Relaxed structures from a DFT study of the reaction P (adatom) + Si (top layer) → P (top layer) + Si (adatom) (incorporation of an adatom) on clean Si(001)-2×1, strained by +1.5% in its plane

They can include metastable forms and reference structures, such as a clean host or a free molecule. Learned potentials proposed many of the starting structures, and made any amorphous part.

A slab (H32PSi112, net moment 1 μB), relaxed in r2SCAN+rVV10 with the first 64 atoms held:
145
Lattice="15.6054 0 0 0 15.6054 0 0 0 22.5" pbc="T T F"
H 1.951 0.807 6
H 5.852 0.807 6
H 9.753 0.807 6
H 13.655 0.807 6
H 1.951 3.094 6
H 5.852 3.094 6
H 9.753 3.094 6
H 13.655 3.094 6
H 1.951 4.708 6
H 5.852 4.708 6
H 9.753 4.708 6
H 13.655 4.708 6
H 1.951 6.996 6
H 5.852 6.996 6
H 9.753 6.996 6
H 13.655 6.996 6
H 1.951 8.61 6
H 5.852 8.61 6
H 9.753 8.61 6
H 13.655 8.61 6
H 1.951 10.897 6
H 5.852 10.897 6
H 9.753 10.897 6
H 13.655 10.897 6
H 1.951 12.511 6
H 5.852 12.511 6
H 9.753 12.511 6
H 13.655 12.511 6
H 1.951 14.798 6
H 5.852 14.798 6
H 9.753 14.798 6
H 13.655 14.798 6
Si 1.951 1.951 6.955
Si 5.852 1.951 6.955
Si 9.753 1.951 6.955
Si 13.655 1.951 6.955
Si 1.951 5.852 6.955
Si 5.852 5.852 6.955
Si 9.753 5.852 6.955
Si 13.655 5.852 6.955
Si 1.951 9.753 6.955
Si 5.852 9.753 6.955
Si 9.753 9.753 6.955
Si 13.655 9.753 6.955
Si 1.951 13.655 6.955
Si 5.852 13.655 6.955
Si 9.753 13.655 6.955
Si 13.655 13.655 6.955
Si 0 1.951 8.3
Si 3.901 1.951 8.3
Si 7.803 1.951 8.3
Si 11.704 1.951 8.3
Si 0 5.852 8.3
Si 3.901 5.852 8.3
Si 7.803 5.852 8.3
Si 11.704 5.852 8.3
Si 0 9.753 8.3
Si 3.901 9.753 8.3
Si 7.803 9.753 8.3
Si 11.704 9.753 8.3
Si 0 13.655 8.3
Si 3.901 13.655 8.3
Si 7.803 13.655 8.3
Si 11.704 13.655 8.3
Si 3.919 0 9.644
Si 7.743 0.001 9.64
Si 11.721 0.003 9.641
Si 15.546 0.002 9.635
Si 3.964 3.9 9.637
Si 7.787 3.901 9.643
Si 11.767 3.901 9.639
Si 15.589 3.901 9.646
Si 3.916 7.799 9.638
Si 7.751 7.807 9.65
Si 15.548 7.798 9.632
Si 3.964 11.704 9.638
Si 7.787 11.703 9.646
Si 11.753 11.703 9.645
Si 15.59 11.705 9.643
Si 11.714 7.806 9.65
Si 1.918 0 10.877
Si 9.726 0.012 10.879
Si 1.985 3.9 10.879
Si 9.786 3.905 10.878
Si 1.918 7.798 10.876
Si 9.727 7.824 10.918
Si 1.984 11.704 10.878
Si 9.776 11.71 10.902
Si 13.631 0.007 11.079
Si 5.877 3.895 11.086
Si 13.681 3.899 11.092
Si 5.821 7.793 11.078
Si 13.636 7.787 11.072
Si 5.875 11.7 11.086
Si 13.678 11.704 11.08
Si 5.826 15.602 11.089
Si 1.95 1.949 12.186
Si 9.75 1.959 12.193
Si 1.949 5.85 12.187
Si 9.758 5.852 12.191
Si 1.951 9.75 12.179
Si 1.952 13.655 12.186
Si 9.723 13.672 12.183
Si 9.731 9.786 12.253
Si 5.851 1.947 12.488
Si 13.653 1.948 12.491
Si 5.844 5.844 12.479
Si 13.652 5.849 12.491
Si 5.836 9.737 12.468
Si 13.688 9.737 12.451
Si 5.859 13.652 12.484
Si 13.668 13.661 12.468
Si 0.117 1.845 13.715
Si 7.913 1.842 13.726
Si 3.782 2.049 13.714
Si 11.584 2.064 13.723
Si 3.782 5.744 13.715
Si 11.584 5.734 13.724
Si 7.911 5.929 13.702
Si 0.116 5.952 13.716
Si 0.127 9.641 13.708
Si 7.868 9.681 13.729
Si 3.78 9.849 13.704
Si 11.655 9.77 13.706
Si 3.789 13.55 13.71
Si 7.929 13.73 13.712
Si 11.591 13.652 13.678
Si 0.119 13.759 13.714
Si 10.655 0.044 14.45
Si 0.998 3.899 14.441
Si 8.805 3.886 14.442
Si 2.901 7.797 14.438
Si 0.996 11.701 14.432
Si 2.903 15.6 14.44
Si 10.692 7.772 14.452
Si 8.464 11.698 14.803
Si 10.917 11.701 14.831
Si 0.674 -0.002 15.133
Si 3.226 3.897 15.129
Si 0.672 7.798 15.133
Si 8.468 7.799 15.058
Si 3.224 11.699 15.117
Si 8.439 15.589 15.134
Si 11.033 3.898 15.15
P 9.692 11.398 16.596

A slab (H32PSi112, net moment 1 μB), relaxed in r2SCAN+rVV10 with the first 64 atoms held:
145
Lattice="15.6054 0 0 0 15.6054 0 0 0 22.5" pbc="T T F"
H 1.951 0.807 6
H 5.852 0.807 6
H 9.753 0.807 6
H 13.655 0.807 6
H 1.951 3.094 6
H 5.852 3.094 6
H 9.753 3.094 6
H 13.655 3.094 6
H 1.951 4.708 6
H 5.852 4.708 6
H 9.753 4.708 6
H 13.655 4.708 6
H 1.951 6.996 6
H 5.852 6.996 6
H 9.753 6.996 6
H 13.655 6.996 6
H 1.951 8.61 6
H 5.852 8.61 6
H 9.753 8.61 6
H 13.655 8.61 6
H 1.951 10.897 6
H 5.852 10.897 6
H 9.753 10.897 6
H 13.655 10.897 6
H 1.951 12.511 6
H 5.852 12.511 6
H 9.753 12.511 6
H 13.655 12.511 6
H 1.951 14.798 6
H 5.852 14.798 6
H 9.753 14.798 6
H 13.655 14.798 6
Si 1.951 1.951 6.955
Si 5.852 1.951 6.955
Si 9.753 1.951 6.955
Si 13.655 1.951 6.955
Si 1.951 5.852 6.955
Si 5.852 5.852 6.955
Si 9.753 5.852 6.955
Si 13.655 5.852 6.955
Si 1.951 9.753 6.955
Si 5.852 9.753 6.955
Si 9.753 9.753 6.955
Si 13.655 9.753 6.955
Si 1.951 13.655 6.955
Si 5.852 13.655 6.955
Si 9.753 13.655 6.955
Si 13.655 13.655 6.955
Si 0 1.951 8.3
Si 3.901 1.951 8.3
Si 7.803 1.951 8.3
Si 11.704 1.951 8.3
Si 0 5.852 8.3
Si 3.901 5.852 8.3
Si 7.803 5.852 8.3
Si 11.704 5.852 8.3
Si 0 9.753 8.3
Si 3.901 9.753 8.3
Si 7.803 9.753 8.3
Si 11.704 9.753 8.3
Si 0 13.655 8.3
Si 3.901 13.655 8.3
Si 7.803 13.655 8.3
Si 11.704 13.655 8.3
Si 3.92 0 9.647
Si 3.956 3.9 9.631
Si 3.924 7.802 9.639
Si 7.755 7.804 9.646
Si 11.718 7.803 9.639
Si 15.57 7.79 9.613
Si 3.953 11.707 9.628
Si 7.772 11.705 9.638
Si 11.742 11.701 9.642
Si 15.603 11.714 9.625
Si 15.534 15.602 9.647
Si 7.8 3.91 9.657
Si 11.756 3.908 9.651
Si 15.579 3.904 9.652
Si 7.764 15.599 9.662
Si 11.713 15.602 9.653
Si 1.915 0 10.878
Si 1.98 3.898 10.878
Si 9.792 3.936 10.928
Si 1.927 7.798 10.874
Si 9.734 7.823 10.907
Si 1.982 11.707 10.878
Si 9.753 11.72 10.896
Si 9.743 15.591 10.939
Si 13.663 7.762 11.025
Si 13.694 11.728 11.036
Si 5.868 3.894 11.071
Si 13.667 3.905 11.109
Si 5.828 7.806 11.082
Si 5.853 11.715 11.069
Si 5.83 15.6 11.095
Si 13.613 15.593 11.106
Si 1.946 1.949 12.187
Si 9.771 1.963 12.211
Si 1.948 5.849 12.182
Si 9.789 5.902 12.249
Si 1.945 9.751 12.175
Si 9.635 9.782 12.199
Si 1.941 13.656 12.188
Si 13.771 9.738 12.319
Si 9.728 13.63 12.256
Si 13.647 1.946 12.502
Si 5.842 1.956 12.481
Si 5.815 5.84 12.457
Si 13.65 5.87 12.51
Si 5.81 9.768 12.457
Si 5.848 13.648 12.488
Si 13.638 13.624 12.505
Si 11.697 9.696 13.4
Si 0.114 1.844 13.718
Si 7.912 1.883 13.702
Si 11.587 2.042 13.742
Si 3.778 2.052 13.715
Si 3.771 5.744 13.715
Si 7.865 5.893 13.684
Si 0.121 5.957 13.712
Si 0.119 9.642 13.702
Si 3.767 9.861 13.704
Si 7.83 9.873 13.711
Si 3.777 13.545 13.71
Si 7.895 13.597 13.736
Si 0.107 13.756 13.714
Si 11.599 5.854 13.804
Si 11.579 13.483 13.786
Si 0.994 3.899 14.44
Si 2.896 7.804 14.43
Si 0.984 11.703 14.43
Si 2.899 15.599 14.436
Si 8.83 3.908 14.455
Si 10.709 15.572 14.459
Si 10.811 7.931 14.738
Si 8.46 7.872 14.778
Si 10.571 11.492 14.767
Si 8.489 15.565 14.937
Si 3.22 3.898 15.132
Si 11.043 3.926 15.114
Si 0.668 7.802 15.131
Si 3.209 11.7 15.125
Si 8.261 11.712 15.141
Si 0.671 15.602 15.132
P 11.793 9.799 15.664

A slab (H32PSi112, net moment 1 μB), relaxed in r2SCAN+rVV10 with the first 64 atoms held:
145
Lattice="15.6054 0 0 0 15.6054 0 0 0 22.5" pbc="T T F"
H 1.951 0.807 6
H 5.852 0.807 6
H 9.753 0.807 6
H 13.655 0.807 6
H 1.951 3.094 6
H 5.852 3.094 6
H 9.753 3.094 6
H 13.655 3.094 6
H 1.951 4.708 6
H 5.852 4.708 6
H 9.753 4.708 6
H 13.655 4.708 6
H 1.951 6.996 6
H 5.852 6.996 6
H 9.753 6.996 6
H 13.655 6.996 6
H 1.951 8.61 6
H 5.852 8.61 6
H 9.753 8.61 6
H 13.655 8.61 6
H 1.951 10.897 6
H 5.852 10.897 6
H 9.753 10.897 6
H 13.655 10.897 6
H 1.951 12.511 6
H 5.852 12.511 6
H 9.753 12.511 6
H 13.655 12.511 6
H 1.951 14.798 6
H 5.852 14.798 6
H 9.753 14.798 6
H 13.655 14.798 6
Si 1.951 1.951 6.955
Si 5.852 1.951 6.955
Si 9.753 1.951 6.955
Si 13.655 1.951 6.955
Si 1.951 5.852 6.955
Si 5.852 5.852 6.955
Si 9.753 5.852 6.955
Si 13.655 5.852 6.955
Si 1.951 9.753 6.955
Si 5.852 9.753 6.955
Si 9.753 9.753 6.955
Si 13.655 9.753 6.955
Si 1.951 13.655 6.955
Si 5.852 13.655 6.955
Si 9.753 13.655 6.955
Si 13.655 13.655 6.955
Si 0 1.951 8.3
Si 3.901 1.951 8.3
Si 7.803 1.951 8.3
Si 11.704 1.951 8.3
Si 0 5.852 8.3
Si 3.901 5.852 8.3
Si 7.803 5.852 8.3
Si 11.704 5.852 8.3
Si 0 9.753 8.3
Si 3.901 9.753 8.3
Si 7.803 9.753 8.3
Si 11.704 9.753 8.3
Si 0 13.655 8.3
Si 3.901 13.655 8.3
Si 7.803 13.655 8.3
Si 11.704 13.655 8.3
Si 3.936 3.888 9.613
Si 7.788 3.901 9.639
Si 11.752 3.902 9.646
Si 15.583 3.9 9.639
Si 3.903 7.812 9.624
Si 7.764 7.8 9.643
Si 11.735 7.804 9.637
Si 15.553 7.806 9.628
Si 3.972 11.701 9.647
Si 15.587 11.704 9.647
Si 15.551 15.604 9.631
Si 3.928 0.002 9.653
Si 7.75 0.006 9.651
Si 11.707 0.008 9.657
Si 7.792 11.702 9.653
Si 11.743 11.697 9.662
Si 9.714 0.036 10.928
Si 1.974 3.897 10.875
Si 9.772 3.92 10.908
Si 1.92 7.806 10.878
Si 9.754 7.817 10.896
Si 1.986 11.704 10.878
Si 9.762 11.69 10.938
Si 1.921 15.602 10.878
Si 5.844 3.86 11.025
Si 5.813 7.826 11.036
Si 5.84 0.003 11.109
Si 13.679 3.905 11.083
Si 13.653 7.812 11.069
Si 5.893 11.691 11.106
Si 13.676 11.699 11.095
Si 13.639 15.598 11.071
Si 1.952 1.949 12.183
Si 9.716 2 12.249
Si 1.957 5.85 12.177
Si 9.871 5.88 12.2
Si 1.96 9.756 12.188
Si 1.955 13.654 12.188
Si 9.736 13.668 12.211
Si 5.735 5.835 12.318
Si 9.778 9.729 12.255
Si 13.691 1.939 12.457
Si 5.855 1.967 12.51
Si 13.696 5.866 12.458
Si 5.867 9.721 12.505
Si 13.66 9.746 12.488
Si 5.859 13.649 12.502
Si 13.665 13.66 12.48
Si 7.81 5.793 13.399
Si 0.129 1.84 13.716
Si 11.64 1.992 13.684
Si 3.779 2.056 13.712
Si 3.783 5.742 13.703
Si 0.134 5.958 13.704
Si 11.676 5.968 13.712
Si 0.124 9.642 13.71
Si 11.612 9.695 13.733
Si 3.794 9.856 13.716
Si 3.787 13.547 13.719
Si 11.595 13.588 13.701
Si 7.918 13.746 13.741
Si 0.122 13.754 13.715
Si 7.906 1.953 13.805
Si 7.927 9.58 13.784
Si 1.006 3.901 14.43
Si 2.917 7.802 14.431
Si 1.002 11.696 14.437
Si 2.905 15.602 14.438
Si 10.678 0.007 14.453
Si 8.794 11.67 14.456
Si 8.696 4.03 14.738
Si 11.047 3.969 14.785
Si 8.934 7.591 14.765
Si 11.016 11.663 14.933
Si 8.464 0.025 15.112
Si 3.234 3.901 15.131
Si 0.693 7.797 15.126
Si 11.242 7.811 15.135
Si 3.231 11.7 15.136
Si 0.678 15.599 15.135
P 7.714 5.898 15.664

A slab (H32PSi112, net moment 1 μB), relaxed in r2SCAN+rVV10 with the first 64 atoms held:
145
Lattice="15.6054 0 0 0 15.6054 0 0 0 22.5" pbc="T T F"
H 1.951 0.807 6
H 5.852 0.807 6
H 9.753 0.807 6
H 13.655 0.807 6
H 1.951 3.094 6
H 5.852 3.094 6
H 9.753 3.094 6
H 13.655 3.094 6
H 1.951 4.708 6
H 5.852 4.708 6
H 9.753 4.708 6
H 13.655 4.708 6
H 1.951 6.996 6
H 5.852 6.996 6
H 9.753 6.996 6
H 13.655 6.996 6
H 1.951 8.61 6
H 5.852 8.61 6
H 9.753 8.61 6
H 13.655 8.61 6
H 1.951 10.897 6
H 5.852 10.897 6
H 9.753 10.897 6
H 13.655 10.897 6
H 1.951 12.511 6
H 5.852 12.511 6
H 9.753 12.511 6
H 13.655 12.511 6
H 1.951 14.798 6
H 5.852 14.798 6
H 9.753 14.798 6
H 13.655 14.798 6
Si 1.951 1.951 6.955
Si 5.852 1.951 6.955
Si 9.753 1.951 6.955
Si 13.655 1.951 6.955
Si 1.951 5.852 6.955
Si 5.852 5.852 6.955
Si 9.753 5.852 6.955
Si 13.655 5.852 6.955
Si 1.951 9.753 6.955
Si 5.852 9.753 6.955
Si 9.753 9.753 6.955
Si 13.655 9.753 6.955
Si 1.951 13.655 6.955
Si 5.852 13.655 6.955
Si 9.753 13.655 6.955
Si 13.655 13.655 6.955
Si 0 1.951 8.3
Si 3.901 1.951 8.3
Si 7.803 1.951 8.3
Si 11.704 1.951 8.3
Si 0 5.852 8.3
Si 3.901 5.852 8.3
Si 7.803 5.852 8.3
Si 11.704 5.852 8.3
Si 0 9.753 8.3
Si 3.901 9.753 8.3
Si 7.803 9.753 8.3
Si 11.704 9.753 8.3
Si 0 13.655 8.3
Si 3.901 13.655 8.3
Si 7.803 13.655 8.3
Si 11.704 13.655 8.3
Si 15.547 0 9.636
Si 3.968 3.902 9.644
Si 15.588 3.9 9.642
Si 3.9 7.792 9.623
Si 7.762 7.805 9.643
Si 11.726 7.802 9.642
Si 15.547 7.8 9.632
Si 3.942 11.716 9.614
Si 7.793 11.704 9.64
Si 11.765 11.704 9.64
Si 15.592 11.707 9.636
Si 7.788 3.906 9.652
Si 11.741 3.909 9.661
Si 3.93 15.6 9.657
Si 7.75 15.601 9.651
Si 11.708 15.599 9.657
Si 1.984 3.897 10.877
Si 9.758 3.923 10.937
Si 1.916 7.799 10.878
Si 9.744 7.82 10.906
Si 1.981 11.709 10.874
Si 9.787 11.717 10.894
Si 1.921 15.603 10.88
Si 9.715 15.58 10.923
Si 5.809 7.774 11.034
Si 5.849 11.739 11.029
Si 5.886 3.897 11.102
Si 13.68 3.897 11.086
Si 13.642 7.802 11.077
Si 13.693 11.713 11.075
Si 5.844 15.585 11.115
Si 13.634 15.603 11.08
Si 1.954 1.948 12.187
Si 9.737 1.945 12.206
Si 1.954 5.847 12.184
Si 1.957 9.755 12.176
Si 9.88 9.773 12.196
Si 9.745 13.63 12.25
Si 1.956 13.653 12.19
Si 9.752 5.898 12.253
Si 5.737 9.761 12.322
Si 5.859 1.941 12.503
Si 13.661 1.943 12.481
Si 13.676 5.85 12.473
Si 5.841 5.866 12.491
Si 13.697 9.758 12.454
Si 5.879 13.618 12.524
Si 13.665 13.659 12.476
Si 7.814 9.773 13.402
Si 0.121 1.844 13.715
Si 7.92 1.816 13.742
Si 3.785 2.047 13.716
Si 11.588 2.003 13.697
Si 3.779 5.742 13.715
Si 11.623 5.803 13.71
Si 0.127 5.955 13.713
Si 0.135 9.656 13.701
Si 3.783 9.862 13.706
Si 11.68 9.872 13.71
Si 3.791 13.54 13.717
Si 11.623 13.52 13.724
Si 0.12 13.757 13.714
Si 7.885 5.965 13.778
Si 7.948 13.588 13.806
Si 1 3.898 14.439
Si 2.912 7.803 14.427
Si 1.007 11.708 14.439
Si 2.907 15.595 14.439
Si 10.722 15.55 14.436
Si 8.788 3.889 14.467
Si 11.098 7.845 14.733
Si 8.755 7.991 14.739
Si 8.89 11.544 14.747
Si 11.015 3.901 14.998
Si 3.229 3.895 15.135
Si 0.687 7.81 15.12
Si 3.237 11.7 15.138
Si 8.507 15.538 15.095
Si 0.68 15.602 15.131
Si 11.215 11.683 15.191
P 7.72 9.792 15.671

A slab (H32PSi112, net moment 1 μB), relaxed in r2SCAN+rVV10 with the first 64 atoms held:
145
Lattice="15.6054 0 0 0 15.6054 0 0 0 22.5" pbc="T T F"
H 1.951 0.807 6
H 5.852 0.807 6
H 9.753 0.807 6
H 13.655 0.807 6
H 1.951 3.094 6
H 5.852 3.094 6
H 9.753 3.094 6
H 13.655 3.094 6
H 1.951 4.708 6
H 5.852 4.708 6
H 9.753 4.708 6
H 13.655 4.708 6
H 1.951 6.996 6
H 5.852 6.996 6
H 9.753 6.996 6
H 13.655 6.996 6
H 1.951 8.61 6
H 5.852 8.61 6
H 9.753 8.61 6
H 13.655 8.61 6
H 1.951 10.897 6
H 5.852 10.897 6
H 9.753 10.897 6
H 13.655 10.897 6
H 1.951 12.511 6
H 5.852 12.511 6
H 9.753 12.511 6
H 13.655 12.511 6
H 1.951 14.798 6
H 5.852 14.798 6
H 9.753 14.798 6
H 13.655 14.798 6
Si 1.951 1.951 6.955
Si 5.852 1.951 6.955
Si 9.753 1.951 6.955
Si 13.655 1.951 6.955
Si 1.951 5.852 6.955
Si 5.852 5.852 6.955
Si 9.753 5.852 6.955
Si 13.655 5.852 6.955
Si 1.951 9.753 6.955
Si 5.852 9.753 6.955
Si 9.753 9.753 6.955
Si 13.655 9.753 6.955
Si 1.951 13.655 6.955
Si 5.852 13.655 6.955
Si 9.753 13.655 6.955
Si 13.655 13.655 6.955
Si 0 1.951 8.3
Si 3.901 1.951 8.3
Si 7.803 1.951 8.3
Si 11.704 1.951 8.3
Si 0 5.852 8.3
Si 3.901 5.852 8.3
Si 7.803 5.852 8.3
Si 11.704 5.852 8.3
Si 0 9.753 8.3
Si 3.901 9.753 8.3
Si 7.803 9.753 8.3
Si 11.704 9.753 8.3
Si 0 13.655 8.3
Si 3.901 13.655 8.3
Si 7.803 13.655 8.3
Si 11.704 13.655 8.3
Si 3.913 0.004 9.635
Si 15.548 0.006 9.627
Si 3.963 3.901 9.641
Si 7.784 3.901 9.643
Si 11.754 3.901 9.646
Si 15.582 3.901 9.647
Si 3.912 7.798 9.635
Si 15.548 7.797 9.627
Si 3.953 11.704 9.622
Si 7.791 11.704 9.637
Si 11.771 11.704 9.628
Si 15.598 11.704 9.631
Si 7.768 7.812 9.662
Si 11.7 7.81 9.661
Si 7.767 15.596 9.661
Si 11.7 15.598 9.661
Si 1.917 0.005 10.875
Si 1.98 3.901 10.878
Si 9.77 3.901 10.894
Si 1.916 7.798 10.875
Si 1.984 11.704 10.874
Si 9.795 11.705 10.87
Si 9.728 7.846 10.974
Si 9.728 15.562 10.974
Si 5.82 0.016 11.065
Si 13.637 0.022 11.06
Si 5.879 3.901 11.091
Si 13.672 3.902 11.095
Si 5.82 7.786 11.065
Si 13.636 7.781 11.06
Si 5.859 11.704 11.052
Si 13.696 11.704 11.061
Si 1.946 1.952 12.185
Si 9.751 1.952 12.207
Si 1.946 5.85 12.186
Si 9.751 5.851 12.208
Si 1.949 9.751 12.175
Si 1.949 13.657 12.176
Si 9.769 9.858 12.298
Si 9.77 13.551 12.298
Si 5.793 9.742 12.422
Si 13.705 9.73 12.421
Si 5.795 13.665 12.421
Si 13.706 13.678 12.42
Si 5.847 1.949 12.486
Si 13.646 1.949 12.49
Si 5.846 5.853 12.486
Si 13.645 5.854 12.49
Si 0.112 1.848 13.711
Si 7.91 1.846 13.72
Si 11.578 2.043 13.728
Si 3.78 2.054 13.712
Si 3.779 5.751 13.712
Si 11.578 5.759 13.728
Si 0.111 5.956 13.713
Si 7.91 5.954 13.72
Si 0.122 9.647 13.7
Si 7.807 9.791 13.688
Si 3.772 9.862 13.707
Si 11.726 9.887 13.732
Si 3.774 13.547 13.706
Si 11.727 13.522 13.733
Si 7.808 13.619 13.69
Si 0.122 13.761 13.7
Si 0.991 3.902 14.439
Si 8.81 3.9 14.446
Si 2.899 7.805 14.433
Si 10.735 7.855 14.389
Si 0.995 11.704 14.422
Si 9.783 11.704 14.375
Si 2.901 15.604 14.433
Si 10.733 15.553 14.388
Si 8.509 7.897 14.969
P 7.68 11.704 15.046
Si 8.507 15.51 14.976
Si 3.221 3.902 15.126
Si 11.032 3.901 15.147
Si 0.671 7.805 15.125
Si 3.225 11.705 15.132
Si 0.673 15.603 15.123
Si 11.82 11.705 15.373

A slab (H32PSi112, net moment 1 μB), relaxed in r2SCAN+rVV10 with the first 64 atoms held:
145
Lattice="15.6054 0 0 0 15.6054 0 0 0 22.5" pbc="T T F"
H 1.951 0.807 6
H 5.852 0.807 6
H 9.753 0.807 6
H 13.655 0.807 6
H 1.951 3.094 6
H 5.852 3.094 6
H 9.753 3.094 6
H 13.655 3.094 6
H 1.951 4.708 6
H 5.852 4.708 6
H 9.753 4.708 6
H 13.655 4.708 6
H 1.951 6.996 6
H 5.852 6.996 6
H 9.753 6.996 6
H 13.655 6.996 6
H 1.951 8.61 6
H 5.852 8.61 6
H 9.753 8.61 6
H 13.655 8.61 6
H 1.951 10.897 6
H 5.852 10.897 6
H 9.753 10.897 6
H 13.655 10.897 6
H 1.951 12.511 6
H 5.852 12.511 6
H 9.753 12.511 6
H 13.655 12.511 6
H 1.951 14.798 6
H 5.852 14.798 6
H 9.753 14.798 6
H 13.655 14.798 6
Si 1.951 1.951 6.955
Si 5.852 1.951 6.955
Si 9.753 1.951 6.955
Si 13.655 1.951 6.955
Si 1.951 5.852 6.955
Si 5.852 5.852 6.955
Si 9.753 5.852 6.955
Si 13.655 5.852 6.955
Si 1.951 9.753 6.955
Si 5.852 9.753 6.955
Si 9.753 9.753 6.955
Si 13.655 9.753 6.955
Si 1.951 13.655 6.955
Si 5.852 13.655 6.955
Si 9.753 13.655 6.955
Si 13.655 13.655 6.955
Si 0 1.951 8.3
Si 3.901 1.951 8.3
Si 7.803 1.951 8.3
Si 11.704 1.951 8.3
Si 0 5.852 8.3
Si 3.901 5.852 8.3
Si 7.803 5.852 8.3
Si 11.704 5.852 8.3
Si 0 9.753 8.3
Si 3.901 9.753 8.3
Si 7.803 9.753 8.3
Si 11.704 9.753 8.3
Si 0 13.655 8.3
Si 3.901 13.655 8.3
Si 7.803 13.655 8.3
Si 11.704 13.655 8.3
Si 3.924 0 9.647
Si 7.753 0 9.646
Si 11.723 0 9.643
Si 15.544 0 9.641
Si 3.958 3.896 9.627
Si 15.594 3.897 9.635
Si 3.909 7.803 9.632
Si 7.736 7.803 9.628
Si 11.715 7.803 9.637
Si 15.554 7.803 9.622
Si 3.958 11.71 9.627
Si 15.594 11.708 9.635
Si 7.807 3.909 9.661
Si 11.739 3.911 9.662
Si 7.807 11.696 9.661
Si 11.739 11.694 9.662
Si 1.921 0 10.877
Si 9.737 0 10.894
Si 1.984 3.896 10.875
Si 1.917 7.803 10.874
Si 9.711 7.802 10.871
Si 1.984 11.71 10.875
Si 9.779 3.944 10.974
Si 9.778 11.661 10.974
Si 5.834 0 11.094
Si 13.628 0 11.091
Si 5.87 3.879 11.06
Si 13.687 3.885 11.065
Si 5.811 7.803 11.061
Si 13.648 7.803 11.051
Si 5.87 11.725 11.06
Si 13.686 11.721 11.065
Si 1.954 1.948 12.186
Si 9.756 1.949 12.207
Si 1.951 5.85 12.176
Si 1.951 9.756 12.175
Si 1.954 13.657 12.186
Si 9.756 13.656 12.208
Si 9.734 5.955 12.298
Si 9.735 9.649 12.298
Si 5.8 5.829 12.42
Si 13.711 5.842 12.42
Si 5.801 9.776 12.42
Si 13.712 9.764 12.421
Si 5.86 1.952 12.49
Si 13.661 1.952 12.487
Si 5.86 13.653 12.49
Si 13.662 13.653 12.486
Si 0.122 1.846 13.713
Si 7.928 1.86 13.727
Si 3.789 2.054 13.711
Si 11.597 2.055 13.72
Si 3.779 5.746 13.699
Si 11.698 5.888 13.69
Si 0.127 5.96 13.705
Si 7.778 5.983 13.734
Si 0.128 9.646 13.706
Si 7.779 9.622 13.733
Si 11.699 9.716 13.689
Si 3.778 9.86 13.699
Si 3.789 13.551 13.712
Si 11.597 13.553 13.719
Si 7.928 13.747 13.728
Si 0.122 13.757 13.713
Si 2.908 -0.001 14.437
Si 10.701 0.001 14.446
Si 1 3.902 14.433
Si 8.774 3.954 14.388
Si 2.907 7.803 14.423
Si 9.728 7.803 14.369
Si 1.001 11.702 14.434
Si 8.771 11.652 14.388
Si 10.999 3.996 14.977
P 11.828 7.803 15.047
Si 10.997 11.61 14.97
Si 0.679 -0.001 15.13
Si 8.477 0.001 15.14
Si 3.227 3.904 15.121
Si 0.678 7.802 15.126
Si 3.23 11.702 15.124
Si 7.689 7.802 15.369
